Relaxed structures: Pnma Pt3Ge2(001) on Pm-3n Nb3Pt(111)

1 cell of Pt3Ge2(001) on 2 of Nb3Pt(111), with [010] along [10-1]; the film is strained by +2.9% and −3.6% in the plane and +1.1% along its normal. The learned potential PET-MAD placed the film on the substrate, for up to three pairs of terminations. DFT then relaxed up to 6 Å on each side of the interface, with the rest of the substrate held and the rest of the film rigid, and the same atoms of each slab alone.

The interface (32 Ge, 48 Nb and 64 Pt atoms), relaxed in r2SCAN+rVV10:
144
Lattice="7.2961 0 0 0 12.6371 0 0 0 40.32" pbc="T T F"
Pt 7.288 4.213 7.154
Pt 3.64 10.532 7.154
Nb 1.774 0.172 7.632
Nb 6.261 1.465 7.629
Nb 2.901 4.696 7.63
Nb 5.422 6.491 7.632
Nb 2.613 7.783 7.629
Nb 6.55 11.015 7.63
Pt 3.646 2.106 8.356
Pt 7.294 8.424 8.356
Nb 0.853 2.54 9.008
Nb 5.413 4.309 9.009
Nb 1.023 5.793 9.004
Nb 4.501 8.859 9.008
Nb 1.765 10.627 9.009
Nb 4.671 12.111 9.004
Pt 0.001 0.004 9.889
Pt 3.649 6.323 9.889
Nb 2.767 0.495 10.484
Nb 5.478 2.151 10.485
Nb 2.691 3.678 10.486
Nb 6.415 6.814 10.484
Nb 1.83 8.469 10.485
Nb 6.339 9.997 10.486
Pt 7.295 4.212 11.223
Pt 3.647 10.531 11.223
Nb 5.452 0.004 11.991
Nb 0.923 1.592 11.992
Nb 4.564 4.722 11.994
Nb 1.804 6.323 11.991
Nb 4.571 7.911 11.992
Nb 0.916 11.041 11.994
Pt 3.648 2.106 12.7
Pt 0 8.425 12.7
Nb 6.378 2.641 13.497
Nb 1.836 4.197 13.489
Nb 6.385 5.777 13.514
Nb 2.73 8.936 13.482
Nb 5.476 10.55 13.492
Nb 2.743 12.116 13.51
Pt 7.289 0.042 14.184
Pt 3.675 6.322 14.199
Nb 0.959 6.828 14.921
Nb 5.407 8.44 14.942
Nb 0.958 10.07 14.928
Nb 4.558 0.525 14.973
Nb 1.78 2.112 14.967
Nb 4.59 3.726 15.006
Pt 0.04 4.239 15.771
Pt 3.656 10.505 15.752
Nb 2.71 4.798 16.405
Nb 6.409 11.098 16.39
Nb 1.814 12.598 16.412
Nb 6.363 1.61 16.502
Nb 5.481 6.358 16.488
Nb 2.751 7.92 16.491
Pt 0.004 8.426 16.816
Pt 3.554 2.119 17.076
Nb 5.569 4.211 18.03
Nb 0.873 5.898 18.041
Nb 4.433 12.053 17.965
Nb 0.979 2.656 18.109
Nb 4.665 8.978 18.068
Nb 1.795 10.411 18.158
Ge 0.034 0.103 18.422
Ge 3.651 6.325 18.437
Ge 5.206 1.844 19.09
Pt 2.985 4.058 19.075
Pt 2.382 0.396 19.186
Ge 7.208 8.458 19.239
Pt 6.43 10.715 19.34
Pt 2.312 8.026 19.601
Pt 5.803 6.488 19.694
Pt 0.356 4.326 20.155
Pt 3.598 10.399 20.185
Pt 7.287 1.583 20.579
Pt 4.918 0.036 20.768
Pt 5.082 3.641 20.812
Ge 0.691 6.714 21.106
Ge 4.368 7.94 21.07
Pt 1.175 11.66 21.257
Ge 2.597 3.844 21.487
Pt 2.634 1.45 21.621
Ge 6.174 10.774 21.713
Pt 2.493 7.597 22.671
Ge 2.562 10.44 22.822
Ge 0.581 0.945 22.938
Ge 6.202 4.179 22.916
Ge 4.584 0.893 23.044
Pt 1.115 5.154 23.006
Pt 4.007 5.299 23.012
Pt 6.255 6.967 23.059
Pt 0.363 9.339 23.084
Pt 4.715 9.326 23.079
Pt 2.567 1.387 24.476
Pt 0.325 2.966 24.712
Pt 4.813 2.972 24.714
Ge 2.569 4.042 24.685
Ge 0.948 7.293 24.707
Ge 4.19 7.295 24.71
Ge 6.216 10.535 24.71
Pt 1.17 11.611 24.706
Pt 3.966 11.619 24.709
Pt 6.218 0.551 24.897
Pt 6.217 6.868 26.245
Ge 0.948 0.975 26.435
Ge 4.19 0.979 26.437
Ge 6.216 4.214 26.434
Pt 1.17 5.293 26.44
Pt 3.966 5.3 26.443
Pt 0.325 9.284 26.428
Pt 4.812 9.291 26.43
Ge 2.568 10.358 26.463
Pt 2.566 7.704 26.671
Pt 6.216 0.549 27.963
Ge 6.215 10.528 28.134
Pt 0.314 2.998 28.174
Pt 4.821 3.006 28.174
Ge 2.567 4.074 28.181
Ge 0.624 7.249 28.243
Ge 4.515 7.252 28.246
Pt 1.174 11.587 28.192
Pt 3.96 11.59 28.192
Pt 2.566 1.408 28.322
Ge 0.577 0.952 29.834
Ge 4.561 0.958 29.833
Pt 2.567 7.646 29.766
Pt 0.303 9.265 29.884
Pt 4.832 9.265 29.886
Ge 6.215 4.304 29.987
Pt 1.182 5.291 29.976
Pt 3.956 5.298 29.979
Pt 6.22 6.887 29.957
Ge 2.567 10.227 29.962
Pt 2.571 1.389 31.386
Ge 2.572 3.914 31.448
Pt 0.335 2.917 31.516
Pt 4.808 2.921 31.52
Ge 6.219 10.573 31.495
Pt 1.114 11.637 31.454
Pt 4.027 11.637 31.453
Pt 6.22 0.597 31.839
Ge 0.947 0.875 33.235
Ge 4.197 0.869 33.234

The strained slab of Pnma Pt3Ge2(001) alone (32 Ge and 48 Pt atoms), relaxed in r2SCAN+rVV10:
80
Lattice="7.2961 0 0 0 12.6371 0 0 0 28.8" pbc="T T F"
Ge 1.088 7.225 6.74
Ge 4.122 7.227 6.74
Pt 6.253 7 8.05
Pt 4.87 9.281 8.45
Ge 6.253 4.32 8.462
Pt 1.158 5.346 8.455
Pt 4.051 5.346 8.454
Pt 0.339 9.281 8.451
Ge 2.604 10.283 8.488
Pt 2.605 7.764 8.724
Ge 6.253 10.765 9.891
Pt 6.252 0.66 10.007
Ge 2.605 3.95 9.962
Pt 1.228 11.692 10.016
Pt 3.982 11.692 10.016
Pt 0.336 3.001 10.092
Pt 4.874 3.001 10.093
Ge 0.589 7.27 10.098
Ge 4.621 7.269 10.098
Pt 2.605 1.397 10.223
Ge 0.663 0.97 11.717
Ge 4.546 0.97 11.718
Pt 2.605 7.76 11.657
Pt 0.333 9.403 11.734
Pt 4.877 9.403 11.736
Ge 6.253 4.27 11.821
Pt 1.204 5.306 11.764
Pt 4.006 5.306 11.764
Ge 2.605 10.437 11.773
Pt 6.253 6.985 11.973
Pt 2.603 1.434 13.286
Pt 0.362 3.013 13.523
Pt 4.849 3.019 13.525
Ge 2.605 4.089 13.496
Ge 0.984 7.339 13.518
Ge 4.226 7.342 13.521
Ge 6.252 10.582 13.521
Pt 1.207 11.658 13.517
Pt 4.003 11.666 13.52
Pt 6.255 0.598 13.708
Pt 6.254 6.915 15.056
Ge 0.984 1.022 15.246
Ge 4.226 1.025 15.248
Ge 6.252 4.261 15.244
Pt 0.361 9.331 15.239
Pt 4.849 9.338 15.241
Pt 1.206 5.34 15.251
Pt 4.003 5.347 15.254
Ge 2.605 10.405 15.274
Pt 2.603 7.751 15.482
Pt 6.252 0.596 16.774
Ge 6.252 10.575 16.945
Pt 0.35 3.045 16.985
Pt 4.857 3.053 16.985
Ge 2.603 4.121 16.992
Pt 1.211 11.634 17.003
Pt 3.997 11.637 17.003
Pt 2.603 1.455 17.133
Ge 0.66 7.296 17.054
Ge 4.551 7.299 17.057
Ge 0.614 0.999 18.645
Ge 4.598 1.005 18.644
Pt 2.603 7.693 18.577
Pt 0.34 9.312 18.695
Pt 4.869 9.312 18.696
Ge 6.252 4.351 18.798
Pt 1.218 5.338 18.787
Pt 3.993 5.345 18.79
Pt 6.256 6.934 18.768
Ge 2.604 10.274 18.773
Pt 2.608 1.436 20.197
Pt 0.371 2.964 20.327
Pt 4.844 2.968 20.331
Ge 2.609 3.961 20.259
Ge 6.255 10.62 20.306
Pt 1.151 11.684 20.265
Pt 4.064 11.684 20.264
Pt 6.257 0.643 20.65
Ge 0.984 0.921 22.046
Ge 4.234 0.916 22.045

The interface (32 Ge, 48 Nb and 64 Pt atoms), relaxed in r2SCAN+rVV10:
144
Lattice="7.2961 0 0 0 12.6371 0 0 0 40.32" pbc="T T F"
Pt 7.288 4.213 7.181
Pt 3.64 10.532 7.181
Nb 1.774 0.172 7.66
Nb 6.261 1.465 7.657
Nb 2.901 4.696 7.658
Nb 5.422 6.491 7.66
Nb 2.613 7.783 7.657
Nb 6.55 11.015 7.658
Pt 3.646 2.106 8.383
Pt 7.294 8.424 8.383
Nb 0.853 2.54 9.035
Nb 5.413 4.309 9.037
Nb 1.023 5.793 9.031
Nb 4.501 8.859 9.035
Nb 1.765 10.627 9.037
Nb 4.671 12.111 9.031
Pt 0.001 0.004 9.917
Pt 3.649 6.323 9.917
Nb 2.767 0.495 10.512
Nb 5.478 2.151 10.512
Nb 2.691 3.678 10.514
Nb 6.415 6.814 10.512
Nb 1.83 8.469 10.512
Nb 6.339 9.997 10.514
Pt 7.295 4.212 11.25
Pt 3.647 10.531 11.25
Nb 5.452 0.004 12.018
Nb 0.923 1.592 12.019
Nb 4.564 4.722 12.022
Nb 1.804 6.323 12.018
Nb 4.571 7.911 12.019
Nb 0.916 11.041 12.022
Pt 3.648 2.106 12.727
Pt 0 8.425 12.727
Nb 6.352 2.633 13.491
Nb 1.815 4.221 13.517
Nb 6.391 5.807 13.518
Nb 2.729 8.925 13.529
Nb 5.455 10.519 13.524
Nb 2.74 12.094 13.539
Pt 7.286 0.01 14.194
Pt 3.641 6.324 14.23
Nb 4.57 0.494 14.995
Nb 1.809 2.132 14.964
Nb 4.573 3.744 14.996
Nb 0.918 6.856 15.037
Nb 5.426 8.436 14.981
Nb 0.956 10.057 14.983
Pt 7.283 4.191 15.71
Pt 3.69 10.502 15.839
Nb 6.398 1.552 16.409
Nb 2.693 4.805 16.45
Nb 5.485 6.297 16.438
Nb 6.416 11.053 16.448
Nb 1.84 12.599 16.432
Nb 2.712 7.901 16.57
Pt 3.696 2.174 17.056
Pt 7.25 8.479 17.067
Nb 0.931 2.753 17.924
Nb 0.679 5.756 18.046
Nb 5.444 4.142 18.062
Nb 4.683 8.87 18.097
Nb 4.558 12.111 18.05
Nb 1.893 10.518 18.198
Ge 0.015 12.618 18.397
Ge 3.798 6.323 18.485
Ge 2.485 0.889 18.92
Pt 2.832 4.064 19.226
Ge 1.228 8.035 19.225
Pt 6.628 10.326 19.243
Pt 5.892 1.796 19.294
Pt 0.086 4.111 20.09
Pt 3.886 10.332 20.058
Pt 4.982 5.323 20.574
Pt 3.481 7.636 20.628
Pt 1.123 12.252 20.629
Pt 3.993 0.335 20.692
Ge 4.186 2.77 20.964
Pt 0.16 6.648 21.093
Pt 1.526 9.596 21.091
Ge 0.185 1.899 21.328
Ge 2.331 5.423 21.275
Ge 5.923 11.435 21.48
Pt 5.917 8.955 21.562
Pt 2.299 1.714 22.716
Ge 2.306 11.362 22.824
Pt 0.865 4.094 22.943
Ge 5.98 5.208 22.869
Pt 3.715 4.125 22.996
Ge 0.596 8.284 23.011
Ge 3.953 8.275 22.992
Pt 5.917 2.435 23.228
Pt 0.123 12.625 23.193
Pt 4.429 12.635 23.293
Pt 5.933 8.724 24.526
Ge 0.663 1.979 24.717
Ge 3.91 1.975 24.715
Ge 2.286 5.232 24.741
Pt 0.044 6.309 24.714
Pt 4.53 6.3 24.712
Pt 0.89 10.298 24.721
Pt 3.686 10.294 24.719
Ge 5.936 11.379 24.715
Pt 2.289 7.889 24.947
Pt 5.933 2.392 26.232
Ge 5.935 5.048 26.442
Pt 0.883 3.977 26.471
Pt 3.692 3.971 26.469
Ge 0.26 8.3 26.466
Ge 4.314 8.298 26.464
Ge 2.286 11.54 26.467
Pt 0.037 12.624 26.466
Pt 4.537 12.616 26.463
Pt 2.289 1.556 26.654
Pt 2.286 7.865 27.988
Ge 2.288 5.182 28.211
Pt 0.03 6.272 28.182
Pt 4.543 6.27 28.179
Pt 0.895 10.328 28.205
Pt 3.677 10.319 28.206
Ge 5.934 11.376 28.169
Ge 0.34 2.046 28.258
Ge 4.24 2.038 28.251
Pt 5.933 8.731 28.345
Pt 2.292 1.631 29.739
Pt 0.029 0.017 29.915
Pt 4.546 0.007 29.915
Ge 0.64 8.27 29.852
Ge 3.938 8.263 29.853
Pt 5.932 2.386 29.974
Pt 0.914 3.984 30.007
Pt 3.659 3.987 30.011
Ge 5.934 4.959 29.983
Ge 2.286 11.692 29.987
Pt 5.939 8.755 31.371
Ge 5.941 11.289 31.412
Pt 0.062 6.361 31.477
Pt 4.516 6.363 31.478
Pt 0.882 10.272 31.504
Pt 3.7 10.269 31.5
Ge 2.283 5.294 31.683
Pt 2.291 7.894 31.845
Ge 0.279 8.287 33.211
Ge 4.303 8.298 33.21

The strained slab of Pnma Pt3Ge2(001) alone (32 Ge and 48 Pt atoms), relaxed in r2SCAN+rVV10:
80
Lattice="7.2961 0 0 0 12.6371 0 0 0 28.8" pbc="T T F"
Ge 0.63 1.761 6.726
Ge 3.661 1.754 6.728
Pt 5.793 1.95 8.037
Pt 0.682 3.641 8.422
Pt 3.606 3.64 8.422
Ge 5.792 4.696 8.417
Pt 4.408 12.337 8.518
Pt 7.175 12.336 8.52
Ge 2.144 11.351 8.58
Pt 2.143 1.235 8.719
Ge 2.144 5.002 9.941
Ge 5.792 10.819 9.927
Pt 2.144 7.572 10.014
Ge 0.128 1.755 10.1
Ge 4.16 1.755 10.1
Pt 4.413 5.975 10.076
Pt 7.172 5.975 10.077
Pt 0.768 9.922 10.084
Pt 3.521 9.922 10.085
Pt 5.792 8.317 10.264
Pt 2.143 1.224 11.651
Ge 0.456 7.911 11.74
Ge 3.833 7.91 11.74
Pt 4.416 12.236 11.736
Pt 7.167 12.235 11.735
Pt 0.749 3.687 11.784
Pt 3.539 3.685 11.783
Ge 5.793 4.721 11.812
Ge 2.144 11.212 11.806
Pt 5.793 2.006 11.98
Pt 5.791 8.396 13.326
Ge 3.768 1.647 13.515
Ge 0.521 1.651 13.517
Ge 2.144 4.903 13.541
Pt 4.388 5.971 13.512
Pt 7.197 5.981 13.514
Pt 0.748 9.969 13.521
Pt 3.543 9.966 13.519
Ge 5.793 11.05 13.515
Pt 2.147 7.56 13.747
Pt 5.791 2.064 15.033
Ge 5.793 4.719 15.242
Pt 0.741 3.649 15.272
Pt 3.549 3.643 15.27
Ge 0.118 7.972 15.267
Ge 4.172 7.969 15.265
Ge 2.144 11.211 15.267
Pt 4.395 12.288 15.263
Pt 7.191 12.296 15.266
Pt 2.146 1.228 15.454
Pt 2.144 7.536 16.789
Ge 2.146 4.853 17.012
Pt 4.401 5.942 16.98
Pt 7.184 5.943 16.983
Pt 0.752 9.999 17.005
Pt 3.535 9.99 17.006
Ge 5.791 11.048 16.97
Ge 0.198 1.718 17.058
Ge 4.098 1.71 17.052
Pt 5.791 8.402 17.146
Pt 2.15 1.303 18.539
Ge 0.497 7.942 18.652
Ge 3.796 7.934 18.653
Pt 4.404 12.316 18.715
Pt 7.183 12.325 18.715
Pt 5.789 2.057 18.774
Pt 0.771 3.656 18.807
Pt 3.516 3.658 18.812
Ge 5.791 4.63 18.783
Ge 2.144 11.363 18.788
Pt 5.797 8.426 20.171
Ge 5.798 10.96 20.213
Pt 4.374 6.034 20.278
Pt 7.216 6.032 20.277
Pt 0.74 9.943 20.304
Pt 3.558 9.94 20.3
Ge 2.141 4.965 20.483
Pt 2.149 7.565 20.645
Ge 0.136 7.958 22.011
Ge 4.16 7.97 22.011

The interface (32 Ge, 48 Nb and 64 Pt atoms), relaxed in r2SCAN+rVV10:
144
Lattice="7.2961 0 0 0 12.6371 0 0 0 40.32" pbc="T T F"
Pt 7.288 4.213 7.158
Pt 3.64 10.532 7.158
Nb 1.774 0.172 7.636
Nb 6.261 1.465 7.633
Nb 2.901 4.696 7.634
Nb 5.422 6.491 7.636
Nb 2.613 7.783 7.633
Nb 6.55 11.015 7.634
Pt 3.646 2.106 8.36
Pt 7.294 8.424 8.36
Nb 0.853 2.54 9.011
Nb 5.413 4.309 9.013
Nb 1.023 5.793 9.008
Nb 4.501 8.859 9.011
Nb 1.765 10.627 9.013
Nb 4.671 12.111 9.008
Pt 0.001 0.004 9.893
Pt 3.649 6.323 9.893
Nb 2.767 0.495 10.488
Nb 5.478 2.151 10.489
Nb 2.691 3.678 10.49
Nb 6.415 6.814 10.488
Nb 1.83 8.469 10.489
Nb 6.339 9.997 10.49
Pt 7.295 4.212 11.227
Pt 3.647 10.531 11.227
Nb 5.452 0.004 11.995
Nb 0.923 1.592 11.996
Nb 4.564 4.722 11.998
Nb 1.804 6.323 11.995
Nb 4.571 7.911 11.996
Nb 0.916 11.041 11.998
Pt 3.648 2.106 12.704
Pt 0 8.425 12.704
Nb 6.386 2.603 13.483
Nb 1.816 4.194 13.472
Nb 6.382 5.785 13.501
Nb 2.706 8.968 13.498
Nb 5.478 10.557 13.509
Nb 2.717 12.138 13.506
Pt 3.653 6.333 14.143
Pt 7.275 0.001 14.213
Nb 4.6 3.691 14.938
Nb 0.95 6.846 14.91
Nb 4.566 0.465 15.014
Nb 1.823 2.109 14.976
Nb 5.402 8.473 14.966
Nb 0.857 10.07 15.004
Pt 0.045 4.201 15.748
Pt 3.622 10.587 15.732
Nb 2.765 4.771 16.319
Nb 5.481 6.295 16.353
Nb 2.785 7.932 16.449
Nb 1.701 0.034 16.517
Nb 6.4 1.575 16.452
Nb 6.359 11.132 16.66
Pt 7.242 8.346 16.933
Pt 3.652 2.13 17.049
Nb 0.94 5.865 17.895
Nb 1.809 10.452 17.902
Nb 1.003 2.593 18.029
Nb 5.53 4.122 18.002
Nb 4.683 9.13 18.03
Nb 4.271 12.201 18.119
Ge 3.715 6.3 18.314
Ge 5.813 1.571 19.02
Pt 2.98 3.978 19.027
Pt 6.033 6.77 19.15
Ge 1.508 0.182 19.214
Ge 2.126 8.301 19.196
Pt 7.067 9.351 19.42
Pt 0.166 4.343 19.943
Pt 3.268 10.719 20.206
Pt 2.177 6.141 20.448
Pt 4.136 8.192 20.629
Pt 5.027 3.283 20.721
Pt 5.333 12.593 20.828
Pt 0.223 1.78 20.901
Ge 4.864 5.857 21.127
Pt 0.66 11.322 21.059
Ge 0.158 7.308 21.185
Ge 2.554 3.107 21.323
Ge 5.673 10.194 21.257
Pt 2.695 0.654 21.435
Pt 1.183 4.631 22.712
Ge 2.551 10.021 22.695
Ge 6.278 3.561 22.884
Pt 2.529 7.185 22.944
Pt 0.301 9.04 22.888
Ge 0.587 0.367 22.968
Ge 4.547 0.381 23.085
Pt 4.017 4.711 23.097
Pt 6.278 6.405 23.238
Pt 4.735 8.853 23.185
Pt 2.553 0.893 24.489
Pt 0.307 2.478 24.728
Pt 4.795 2.472 24.726
Ge 2.552 3.548 24.698
Ge 0.931 6.801 24.723
Ge 4.173 6.798 24.721
Ge 6.2 10.04 24.723
Pt 1.154 11.125 24.722
Pt 3.95 11.117 24.72
Pt 6.198 0.057 24.91
Pt 6.199 6.374 26.258
Ge 4.172 0.481 26.448
Ge 6.2 3.72 26.447
Pt 0.308 8.797 26.443
Pt 4.795 8.79 26.442
Ge 0.931 0.484 26.45
Pt 1.154 4.805 26.456
Pt 3.95 4.799 26.454
Ge 2.552 9.864 26.476
Pt 2.554 7.209 26.684
Pt 6.214 0.081 28.039
Pt 4.786 2.488 28.129
Pt 3.958 11.113 28.144
Pt 0.307 2.529 28.219
Ge 2.549 3.598 28.21
Ge 0.578 6.804 28.226
Ge 4.513 6.771 28.218
Ge 6.196 10.025 28.159
Pt 1.138 11.084 28.218
Pt 2.538 0.899 28.336
Pt 2.558 7.182 29.792
Ge 0.606 0.485 29.938
Ge 4.503 0.481 29.868
Ge 6.186 3.785 29.947
Pt 4.828 8.784 29.916
Ge 2.547 9.768 29.895
Pt 3.913 4.797 29.975
Pt 6.175 6.376 30.017
Pt 0.294 8.77 30.126
Pt 1.14 4.788 30.157
Pt 4.827 2.425 31.443
Pt 3.929 11.157 31.353
Ge 2.606 3.355 31.524
Ge 6.125 10.198 31.512
Pt 1.1 11.148 31.49
Pt 2.606 0.846 31.593
Pt 0.323 2.418 31.578
Ge 0.867 6.807 31.618
Pt 6.122 0.087 31.784
Ge 0.819 0.423 33.206

The strained slab of Pnma Pt3Ge2(001) alone (32 Ge and 48 Pt atoms), relaxed in r2SCAN+rVV10:
80
Lattice="7.2961 0 0 0 12.6371 0 0 0 28.8" pbc="T T F"
Ge 4.321 6.738 6.749
Pt 6.311 6.423 8.235
Ge 4.314 0.509 8.383
Pt 4.052 4.819 8.443
Pt 4.854 8.725 8.421
Ge 6.323 3.866 8.46
Pt 2.599 7.14 8.502
Pt 0.322 8.725 8.522
Ge 2.561 9.657 8.493
Pt 1.252 4.837 8.575
Pt 4.029 11.113 9.897
Pt 6.279 0.079 9.997
Pt 4.862 2.468 9.974
Ge 2.606 3.423 10.025
Ge 6.284 10.144 9.967
Pt 0.329 2.474 10.092
Ge 0.658 6.779 10.111
Ge 4.577 6.759 10.065
Pt 1.254 11.106 10.091
Pt 2.624 0.853 10.224
Pt 2.622 7.195 11.674
Pt 4.87 8.854 11.732
Ge 0.668 0.444 11.777
Ge 4.577 0.437 11.77
Ge 6.271 3.724 11.831
Pt 1.22 4.772 11.806
Pt 4.032 4.754 11.758
Pt 0.36 8.838 11.839
Ge 2.621 9.887 11.8
Pt 6.261 6.438 11.98
Pt 2.615 0.895 13.304
Pt 0.369 2.481 13.543
Pt 4.856 2.475 13.541
Ge 2.613 3.551 13.514
Ge 0.992 6.804 13.538
Ge 4.234 6.801 13.536
Ge 6.261 10.043 13.539
Pt 1.215 11.128 13.538
Pt 4.011 11.119 13.535
Pt 6.259 0.06 13.725
Pt 6.26 6.376 15.073
Ge 0.992 0.487 15.266
Ge 4.234 0.484 15.264
Ge 6.261 3.722 15.262
Pt 1.215 4.808 15.272
Pt 4.011 4.802 15.269
Pt 0.369 8.8 15.259
Pt 4.856 8.793 15.257
Ge 2.613 9.867 15.292
Pt 2.615 7.212 15.5
Pt 6.275 0.084 16.854
Pt 4.847 2.491 16.945
Pt 0.368 2.531 17.034
Ge 2.61 3.601 17.026
Ge 0.639 6.807 17.041
Ge 4.574 6.774 17.033
Ge 6.257 10.027 16.975
Pt 1.199 11.087 17.034
Pt 4.019 11.116 16.959
Pt 2.599 0.902 17.151
Pt 2.619 7.185 18.607
Ge 4.564 0.484 18.683
Pt 4.889 8.787 18.731
Ge 2.608 9.771 18.711
Ge 0.667 0.488 18.753
Ge 6.247 3.787 18.762
Pt 3.974 4.799 18.791
Pt 6.236 6.379 18.832
Pt 0.355 8.773 18.941
Pt 1.201 4.791 18.972
Pt 3.99 11.159 20.168
Pt 4.888 2.427 20.258
Ge 2.667 3.358 20.339
Ge 6.186 10.201 20.327
Pt 1.161 11.151 20.305
Pt 2.667 0.849 20.408
Pt 0.384 2.421 20.394
Ge 0.928 6.81 20.433
Pt 6.183 0.09 20.599
Ge 0.88 0.426 22.022
